Relaxed structures: P63/mmc Na3P(0001) on Fm-3m CaSe(100)

5 cells of Na3P(0001) on 6 of CaSe(100), with [1-100] along [011]; the film is strained by +2.5% and −1.3% in the plane and +0.0% along its normal. The learned potential PET-MAD placed the film on the substrate, for up to three pairs of terminations. DFT then relaxed up to 6 Å on each side of the interface, with the rest of the substrate held and the rest of the film rigid, and the same atoms of each slab alone.

The interface (42 Ca, 90 Na, 30 P and 42 Se atoms), relaxed in r2SCAN+rVV10:
204
Lattice="-8.3727 0 0 -4.1864 -12.5591 0 0 0 60.48" pbc="T T F"
Se -10.466 -10.467 7.807
Se -6.279 -10.467 7.807
Se -6.279 -6.28 7.807
Se -2.093 -6.28 7.807
Se -6.279 -2.094 7.807
Se -2.093 -2.094 7.807
Ca -8.372 -8.374 7.919
Ca -4.186 -8.374 7.919
Ca -8.372 -4.187 7.919
Ca -4.186 -4.187 7.919
Ca -8.372 -0.001 7.919
Ca -4.186 -0.001 7.919
Ca -10.466 -10.466 10.773
Ca -6.279 -10.466 10.773
Se -8.374 -8.373 10.814
Se -4.188 -8.373 10.814
Ca -6.279 -6.28 10.773
Ca -2.093 -6.28 10.773
Se -8.374 -4.187 10.814
Se -4.188 -4.187 10.814
Ca -6.279 -2.093 10.773
Ca -2.093 -2.093 10.773
Se -4.188 -0.001 10.814
Se -0.002 -0.001 10.814
Se -10.466 -10.466 13.752
Se -6.279 -10.466 13.752
Ca -8.373 -8.373 13.752
Ca -4.186 -8.373 13.752
Se -6.28 -6.279 13.752
Se -2.093 -6.279 13.752
Ca -8.373 -4.186 13.752
Ca -4.186 -4.186 13.752
Se -6.279 -2.093 13.752
Se -2.093 -2.093 13.752
Ca -4.186 0 13.752
Ca 0 0 13.752
Ca -10.466 -10.466 16.712
Ca -6.279 -10.466 16.712
Se -8.373 -8.373 16.712
Se -4.186 -8.373 16.712
Ca -6.28 -6.279 16.712
Ca -2.093 -6.279 16.712
Se -8.373 -4.186 16.712
Se -4.186 -4.186 16.712
Ca -6.279 -2.093 16.712
Ca -2.093 -2.093 16.712
Se -4.186 0 16.712
Se 0 0 16.712
Se -10.466 -10.466 19.672
Se -6.279 -10.466 19.672
Ca -8.373 -8.373 19.672
Ca -4.186 -8.373 19.672
Se -6.28 -6.279 19.672
Se -2.093 -6.279 19.672
Ca -8.373 -4.186 19.672
Ca -4.186 -4.186 19.672
Se -6.279 -2.093 19.672
Se -2.093 -2.093 19.672
Ca -4.186 0 19.672
Ca 0 0 19.672
Ca -10.421 -10.467 22.594
Se -8.367 -8.361 22.65
Se -4.192 -8.394 22.605
Ca -6.279 -6.282 22.619
Ca -2.092 -6.278 22.614
Se -8.377 -4.168 22.608
Ca -6.235 -2.095 22.595
Se -0.005 -0.001 22.565
Ca -6.326 -10.477 22.67
Se -4.182 -4.2 22.651
Ca -2.139 -2.085 22.672
Se -4.185 -0.001 22.663
Ca -8.301 -0.001 25.355
Se -10.453 -10.457 25.49
Ca -4.173 -8.443 25.479
Se -6.284 -6.298 25.542
Se -2.097 -6.268 25.529
Ca -8.362 -4.12 25.487
Se -6.268 -2.107 25.49
Se -6.274 -10.498 25.689
Ca -8.386 -8.305 25.687
Ca -4.202 -4.262 25.69
Se -2.087 -2.064 25.691
Ca -4.227 -0.003 25.94
Na -10.247 -10.157 28.22
Na -5.871 -7.063 28.224
Na -10.093 -5.57 28.212
Na -6.05 -2.399 28.22
Na -1.451 -0.012 28.174
Na -7.055 -10.093 28.708
Na -2.862 -2.497 28.718
P -4.324 -0.011 29.146
P -8.53 -7.711 29.303
P -4.341 -4.88 29.302
P -4.36 -10.104 29.583
P -8.535 -2.473 29.588
Na -7.257 -5.005 29.71
Na -3.072 -7.586 29.779
Na -7.103 -0.006 29.797
Na -9.621 -9.987 30.959
Na -6.078 -8.2 31.008
Na -1.87 -4.41 30.998
Na -5.465 -2.619 30.958
Na -1.696 -0.027 30.952
Na -8.681 -7.269 32.249
Na -4.499 -5.312 32.251
Na -4.368 -0.025 32.299
Na -4.213 -10.178 32.382
Na -8.403 -2.421 32.387
P -9.985 -10.073 33.834
Na -7.17 -10.071 33.834
P -5.798 -7.561 33.834
Na -2.984 -7.559 33.834
P -9.985 -5.049 33.834
Na -7.17 -5.047 33.834
P -5.798 -2.537 33.834
Na -2.984 -2.535 33.834
Na -7.17 -0.024 33.834
P -1.612 -0.025 33.834
Na -4.365 -10.07 35.308
Na -8.551 -7.558 35.308
Na -4.365 -5.047 35.308
Na -8.551 -2.535 35.308
Na -4.365 -0.023 35.308
Na -9.949 -10.072 36.728
Na -5.762 -7.56 36.728
Na -9.949 -5.048 36.728
Na -5.762 -2.536 36.728
Na -1.576 -0.024 36.728
Na -7.144 -10.069 38.201
P -4.327 -10.067 38.202
P -8.513 -7.556 38.202
Na -2.957 -7.558 38.201
Na -7.144 -5.046 38.201
P -4.327 -5.044 38.202
P -8.513 -2.532 38.202
Na -2.957 -2.534 38.201
Na -7.144 -0.022 38.201
P -4.327 -0.02 38.202
Na -9.949 -10.07 39.676
Na -5.763 -7.558 39.676
Na -9.949 -5.046 39.676
Na -5.763 -2.535 39.676
Na -1.577 -0.023 39.676
Na -4.365 -10.07 41.097
Na -8.552 -7.558 41.097
Na -4.365 -5.046 41.097
Na -8.552 -2.534 41.097
Na -4.365 -0.022 41.097
P -9.985 -10.073 42.571
Na -7.17 -10.071 42.57
P -5.798 -7.561 42.571
Na -2.984 -7.559 42.57
P -9.985 -5.049 42.571
Na -7.17 -5.047 42.57
P -5.798 -2.537 42.571
Na -2.984 -2.535 42.57
Na -7.17 -0.024 42.57
P -1.612 -0.025 42.571
Na -4.365 -10.07 44.045
Na -8.551 -7.558 44.045
Na -4.365 -5.047 44.045
Na -8.551 -2.535 44.045
Na -4.365 -0.023 44.045
Na -9.949 -10.072 45.464
Na -5.762 -7.56 45.464
Na -9.949 -5.048 45.464
Na -5.762 -2.536 45.464
Na -1.576 -0.024 45.464
Na -7.144 -10.069 46.937
P -4.327 -10.067 46.938
P -8.513 -7.556 46.938
Na -2.957 -7.558 46.937
Na -7.144 -5.046 46.937
P -4.327 -5.044 46.938
P -8.513 -2.532 46.938
Na -2.957 -2.534 46.937
Na -7.144 -0.022 46.937
P -4.327 -0.02 46.938
Na -9.966 -10.071 48.413
Na -5.78 -7.559 48.413
Na -9.966 -5.048 48.413
Na -5.78 -2.536 48.413
Na -1.594 -0.024 48.413
Na -4.382 -10.073 49.79
Na -8.569 -7.561 49.79
Na -4.382 -5.049 49.79
Na -8.569 -2.537 49.79
Na -4.382 -0.026 49.79
Na -7.197 -10.072 51.228
Na -3.011 -7.56 51.228
Na -7.197 -5.048 51.228
Na -3.011 -2.537 51.228
Na -7.197 -0.025 51.228
P -10.019 -10.075 51.304
P -5.833 -7.563 51.304
P -10.019 -5.051 51.304
P -5.833 -2.54 51.304
P -1.647 -0.028 51.304
Na -4.361 -10.068 52.723
Na -8.547 -7.556 52.723
Na -4.361 -5.044 52.723
Na -8.547 -2.533 52.723
Na -4.36 -0.021 52.723

The strained slab of P63/mmc Na3P(0001) alone (90 Na and 30 P atoms), relaxed in r2SCAN+rVV10:
120
Lattice="-8.3727 0 0 -4.1864 -12.5591 0 0 0 38.4" pbc="T T F"
Na -6.007 -2.033 6.846
Na -10.129 -10.27 6.904
Na -5.628 -7.529 6.92
Na -10.072 -5.407 6.857
Na -1.325 -0.01 6.936
Na -7.133 -10.069 8.12
Na -7.106 -4.984 8.128
Na -2.962 -2.575 8.06
P -4.329 -10.094 8.29
P -8.474 -7.545 8.274
P -4.278 -5.131 8.309
P -8.501 -2.466 8.306
P -4.344 -0.015 8.274
Na -2.913 -7.641 8.543
Na -11.325 -12.543 8.816
Na -9.749 -10.016 9.826
Na -5.834 -7.566 9.799
Na -9.905 -4.918 9.766
Na -5.661 -2.702 9.764
Na -1.728 -0.055 9.804
Na -4.355 -10.079 11.168
Na -8.55 -7.459 11.188
Na -4.318 -5.13 11.191
Na -8.512 -2.5 11.189
Na -4.4 -0.085 11.202
P -9.986 -10.078 12.678
Na -7.172 -10.076 12.677
P -5.8 -7.566 12.678
Na -2.986 -7.565 12.677
P -9.986 -5.055 12.678
Na -7.172 -5.053 12.677
P -5.8 -2.543 12.678
Na -2.986 -2.541 12.677
Na -7.172 -0.029 12.677
P -1.614 -0.031 12.678
Na -4.367 -10.076 14.152
Na -8.553 -7.564 14.152
Na -4.367 -5.052 14.152
Na -8.553 -2.54 14.152
Na -4.367 -0.029 14.152
Na -9.951 -10.077 15.571
Na -5.764 -7.565 15.571
Na -9.951 -5.053 15.571
Na -5.764 -2.542 15.571
Na -1.578 -0.03 15.571
Na -7.145 -10.075 17.044
P -4.329 -10.073 17.045
P -8.515 -7.561 17.045
Na -2.959 -7.563 17.044
Na -7.145 -5.051 17.044
P -4.329 -5.05 17.045
P -8.515 -2.538 17.045
Na -2.959 -2.54 17.044
Na -7.145 -0.028 17.044
P -4.329 -0.026 17.045
Na -9.951 -10.076 18.519
Na -5.765 -7.564 18.519
Na -9.951 -5.052 18.519
Na -5.765 -2.54 18.519
Na -1.579 -0.029 18.519
Na -4.367 -10.075 19.941
Na -8.554 -7.563 19.941
Na -4.367 -5.052 19.941
Na -8.554 -2.54 19.941
Na -4.367 -0.028 19.941
P -9.986 -10.078 21.414
Na -7.172 -10.076 21.413
P -5.8 -7.566 21.414
Na -2.986 -7.565 21.413
P -9.986 -5.055 21.414
Na -7.172 -5.053 21.413
P -5.8 -2.543 21.414
Na -2.986 -2.541 21.413
Na -7.172 -0.029 21.413
P -1.614 -0.031 21.414
Na -4.367 -10.076 22.888
Na -8.553 -7.564 22.888
Na -4.367 -5.052 22.888
Na -8.553 -2.54 22.888
Na -4.367 -0.029 22.888
Na -9.951 -10.077 24.307
Na -5.764 -7.565 24.307
Na -9.951 -5.053 24.307
Na -5.764 -2.542 24.307
Na -1.578 -0.03 24.307
Na -7.145 -10.075 25.78
P -4.329 -10.073 25.781
P -8.515 -7.561 25.781
Na -2.959 -7.563 25.78
Na -7.145 -5.051 25.78
P -4.329 -5.05 25.781
P -8.515 -2.538 25.781
Na -2.959 -2.54 25.78
Na -7.145 -0.028 25.78
P -4.329 -0.026 25.781
Na -9.968 -10.077 27.256
Na -5.782 -7.565 27.256
Na -9.968 -5.053 27.256
Na -5.782 -2.542 27.256
Na -1.595 -0.03 27.256
Na -4.384 -10.079 28.633
Na -8.571 -7.567 28.633
Na -4.384 -5.055 28.633
Na -8.571 -2.543 28.633
Na -4.384 -0.031 28.633
P -10.021 -10.081 30.147
Na -7.199 -10.078 30.071
P -5.835 -7.569 30.147
Na -3.013 -7.566 30.071
P -10.021 -5.057 30.147
Na -7.199 -5.054 30.071
P -5.835 -2.545 30.147
Na -3.013 -2.542 30.071
Na -7.199 -0.03 30.071
P -1.648 -0.033 30.147
Na -4.362 -10.074 31.566
Na -8.549 -7.562 31.566
Na -4.362 -5.05 31.566
Na -8.549 -2.538 31.566
Na -4.362 -0.026 31.566
